Relaxed structures from a DFT study of the gas-phase protolysis MoOF4 + N2H4 → MoO(NH2NH)F3 + HF

They can include metastable forms and fragments. Learned potentials proposed many of the starting structures.

A free molecule (3 F, 3 H, 1 Mo, 2 N and 1 O atoms, singlet), relaxed in ωB97X-D3(BJ):
10
pbc="F F F"
Mo 0.004 0.754 -0.481
F 1.678 1.486 0.015
F -1.808 0.969 -0.006
F -0.213 2.483 -1.136
N 0.509 -0.39 1.039
H 1.422 -0.821 1.135
N -0.456 -1.162 0.422
H -0.167 -2.005 -0.064
H -1.331 -1.231 0.931
O 0.364 -0.083 -1.856

The reactants' complex (4 F, 4 H, 1 Mo, 2 N and 1 O atoms, singlet), relaxed in ωB97X-D3(BJ):
12
pbc="F F F"
Mo -0.279 -1.157 0.693
F -0.868 -0.132 2.117
F 0.301 -1.548 -1.027
F 1.442 -0.565 1.065
F -2.006 -1.113 0.029
O -0.239 -2.653 1.375
N 0.853 1.394 -1.114
H 0.948 0.654 -1.808
H 1.656 1.26 -0.502
N -0.295 1.011 -0.313
H -1.111 1.118 -0.913
H -0.401 1.731 0.398
